Relaxed crystal structures

SrSnN2 (R-3m), relaxed in r2SCAN:
{"group": "R-3m", "cell": {"a": 3.396, "c": 17.352}, "sites": [["Sr", "3a", 0, 0, 0], ["Sn", "3b", 0, 0, 0.5], ["N", "6c", 0, 0, 0.2346]]}

LiSr2IO6 (I4/m), relaxed in r2SCAN:
{"group": "I4/m", "cell": {"a": 5.574, "c": 7.99}, "sites": [["Sr", "4d", 0, 0.5, 0.25], ["I", "2a", 0, 0, 0], ["Li", "2b", 0, 0, 0.5], ["O", "4e", 0, 0, 0.235], ["O", "8h", 0.2668, 0.2047, 0]]}

SrZnBeN2 (Fmmm), relaxed in r2SCAN:
{"group": "Fmmm", "cell": {"a": 8.495, "b": 8.681, "c": 7.467}, "sites": [["Sr", "8f", 0.25, 0.25, 0.25], ["Be", "8g", 0.1221, 0, 0], ["Zn", "8h", 0, 0.3647, 0], ["N", "8h", 0, 0.1496, 0], ["N", "8g", 0.3126, 0, 0]]}

Sr2Zn2SnN4 (R-3m), relaxed in r2SCAN:
{"group": "R-3m", "cell": {"a": 3.46, "c": 36.085}, "sites": [["Sn", "3a", 0, 0, 0], ["Sr", "6c", 0, 0, 0.4127], ["Zn", "6c", 0, 0, 0.1894], ["N", "6c", 0, 0, 0.301], ["N", "6c", 0, 0, 0.1276]]}

LiSr2BrO6 (Fm-3m), relaxed in r2SCAN:
{"group": "Fm-3m", "cell": {"a": 7.732}, "sites": [["Sr", "8c", 0.25, 0.25, 0.25], ["Br", "4a", 0, 0, 0], ["Li", "4b", 0.5, 0.5, 0.5], ["O", "24e", 0.2307, 0, 0]]}

LiSr2IO6 (Fm-3m), relaxed in r2SCAN:
{"group": "Fm-3m", "cell": {"a": 7.901}, "sites": [["Sr", "8c", 0.25, 0.25, 0.25], ["I", "4a", 0, 0, 0], ["Li", "4b", 0.5, 0.5, 0.5], ["O", "24e", 0.2369, 0, 0]]}

SrCd2O3 (P-3m1), relaxed in r2SCAN:
{"group": "P-3m1", "cell": {"a": 3.461, "c": 8.219}, "sites": [["Sr", "1a", 0, 0, 0], ["Cd", "2d", "1/3", "2/3", 0.6585], ["O", "2d", "1/3", "2/3", 0.1809], ["O", "1b", 0, 0, 0.5]]}

SrCd2O3 (Immm), relaxed in r2SCAN:
{"group": "Immm", "cell": {"a": 3.423, "b": 4.931, "c": 10.151}, "sites": [["Sr", "2a", 0, 0, 0], ["Cd", "4i", 0, 0, 0.3316], ["O", "2d", 0.5, 0, 0.5], ["O", "4j", 0.5, 0, 0.1792]]}

SrCuGaN2 (P3m1), relaxed in r2SCAN:
{"group": "P3m1", "cell": {"a": 3.51, "c": 6.256}, "sites": [["Sr", "1a", 0, 0, 0], ["Ga", "1b", "1/3", "2/3", 0.582], ["Cu", "1c", "2/3", "1/3", 0.324], ["N", "1b", "1/3", "2/3", 0.2675], ["N", "1c", "2/3", "1/3", 0.7007]]}

SrCd2O3 (C2/m), relaxed in r2SCAN:
{"group": "C2/m", "cell": {"a": 5.955, "b": 10.354, "c": 5.88, "beta": 109.43}, "sites": [["Sr", "4g", 0, 0.1678, 0], ["Cd", "2b", 0, 0.5, 0], ["Cd", "2c", 0, 0, 0.5], ["Cd", "4h", 0, 0.6619, 0.5], ["O", "4i", 0.266, 0, 0.2505], ["O", "8j", 0.2487, 0.3399, 0.2663]]}
